Relaxed surfaces of ZrOSe (P4/nmm)

Miller indices refer to the conventional cell with roughly a = 3.7 Å, c = 6.6 Å. A slab's termination, or an adsorbate's site, needn't be the most stable one. Unless it was free, the lattice is the bulk crystal's, which may come from another functional.

A (001) slab (4 O, 4 Se and 4 Zr atoms), relaxed in r2SCAN:
12
Lattice="3.6731 0 0 0 3.6731 0 0 0 26.6102" pbc="T T F"
Se 2.755 2.755 7.364
Zr 0.918 0.918 8.755
O 2.755 0.918 9.965
O 0.918 2.755 9.965
Zr 2.755 2.755 11.187
Se 0.918 0.918 12.43
Se 2.755 2.755 14.18
Zr 0.918 0.918 15.423
O 2.755 0.918 16.645
O 0.918 2.755 16.645
Zr 2.755 2.755 17.856
Se 0.918 0.918 19.246

A (001) slab with CO added as an adsorbate (1 C, 9 O, 8 Se and 8 Zr atoms), relaxed in r2SCAN with the first 16 atoms held:
26
Lattice="3.6731 3.6731 0 -3.6731 3.6731 0 0 0 26.6102" pbc="T T F"
Se -0.918 2.755 6.114
Se 2.755 2.755 6.114
Zr 0.918 0.918 7.505
Zr 0.918 4.591 7.505
O -0.918 0.918 8.715
O -2.755 2.755 8.715
O 0.918 2.755 8.715
O -0.918 4.591 8.715
Zr -0.918 2.755 9.937
Zr 2.755 2.755 9.937
Se 0.918 0.918 11.18
Se 0.918 4.591 11.18
Se -0.918 2.755 12.93
Se 2.755 2.755 12.93
Zr 0.918 0.918 14.173
Zr 0.918 4.591 14.173
O -0.918 0.92 15.395
O -2.753 2.755 15.395
O 0.916 2.755 15.395
O -0.918 4.589 15.395
Zr -0.918 2.755 16.544
Zr 2.755 2.755 16.67
Se 0.919 0.918 17.975
Se 0.918 4.591 17.975
C 2.755 2.755 19.026
O 2.755 2.755 20.16

A (001) slab with CO added as an adsorbate (1 C, 9 O, 8 Se and 8 Zr atoms), relaxed in r2SCAN with the first 16 atoms held:
26
Lattice="3.6731 3.6731 0 -3.6731 3.6731 0 0 0 26.6102" pbc="T T F"
Se -0.918 2.755 6.114
Se 2.755 2.755 6.114
Zr 0.918 0.918 7.505
Zr 0.918 4.591 7.505
O -0.918 0.918 8.715
O -2.755 2.755 8.715
O 0.918 2.755 8.715
O -0.918 4.591 8.715
Zr -0.918 2.755 9.937
Zr 2.755 2.755 9.937
Se 0.918 0.918 11.18
Se 0.918 4.591 11.18
Se -0.918 2.755 12.93
Se 2.755 2.755 12.93
Zr 0.918 0.918 14.173
Zr 0.918 4.591 14.173
O -0.919 0.918 15.395
O -2.755 2.755 15.395
O 0.918 2.755 15.395
O -0.919 4.591 15.395
Zr -0.919 2.754 16.604
Zr 2.755 2.755 16.609
Se 0.916 0.916 17.99
Se 0.918 4.593 17.993
C -0.77 6.516 20.648
O -0.43 6.717 21.704
